Relaxed structures: P6/mmm YCo5(0001) on Fm-3m Al(111)

1 cell of YCo5(0001) on 3 of Al(111), with [2-1-10] along [1-21]; the film is strained by −1.0% and −1.0% in the plane and +1.1% along its normal. The learned potential PET-MAD placed the film on the substrate, for up to three pairs of terminations. DFT then relaxed up to 6 Å on each side of the interface, with the rest of the substrate held and the rest of the film rigid, and the same atoms of each slab alone.

The interface (18 Al, 15 Co and 3 Y atoms), relaxed in r2SCAN+rVV10:
36
Lattice="0 4.8717 0 -4.219 -2.4359 0 0 0 38.4" pbc="T T F"
Al -1.408 0.803 7.62
Al -2.814 3.239 7.62
Al -0.002 3.239 7.62
Al -4.217 -0.816 9.939
Al -2.811 1.62 9.939
Al -1.405 4.056 9.939
Al -2.813 0 12.235
Al 0 0 12.235
Al -1.406 2.436 12.235
Al -2.813 -1.624 14.532
Al -1.406 0.812 14.532
Al 0 3.248 14.532
Al -2.81 1.642 16.827
Al -0.042 1.65 16.84
Al -1.42 4.049 16.825
Al -2.813 0.005 19.009
Al 0 0.007 19.009
Al -1.403 2.438 19.95
Co -3.509 -1.216 21.011
Co -1.405 0.005 21.012
Co -3.516 1.222 21.026
Co -2.795 -0.027 22.972
Co -0.026 0.04 22.971
Y -1.41 2.442 23.048
Co -3.519 -1.212 24.949
Co -1.41 0.006 24.95
Co -3.519 1.225 24.935
Co -2.817 0.007 26.913
Co -0.004 0.007 26.913
Y -1.41 2.443 26.913
Co -3.52 -1.211 28.878
Co -1.41 0.007 28.878
Co -3.52 1.225 28.878
Co -2.817 0.007 30.843
Co -0.004 0.007 30.843
Y -1.41 2.443 30.843

The strained slab of P6/mmm YCo5(0001) alone (15 Co and 3 Y atoms), relaxed in r2SCAN+rVV10:
18
Lattice="0 4.8717 0 -4.219 -2.4359 0 0 0 23.04" pbc="T T F"
Co -3.518 -1.214 6.636
Co -1.409 0.004 6.638
Co -3.518 1.222 6.632
Y -1.409 2.44 8.549
Co -2.811 0.035 8.562
Co -0.006 4.845 8.562
Co -3.518 -1.214 10.52
Co -1.409 0.004 10.533
Co -3.518 1.222 10.539
Co -2.815 0.004 12.503
Co -0.002 0.004 12.503
Y -1.409 2.44 12.503
Co -3.518 -1.214 14.468
Co -1.409 0.004 14.468
Co -3.518 1.222 14.468
Co -2.815 0.004 16.434
Co -0.002 0.004 16.434
Y -1.409 2.44 16.434
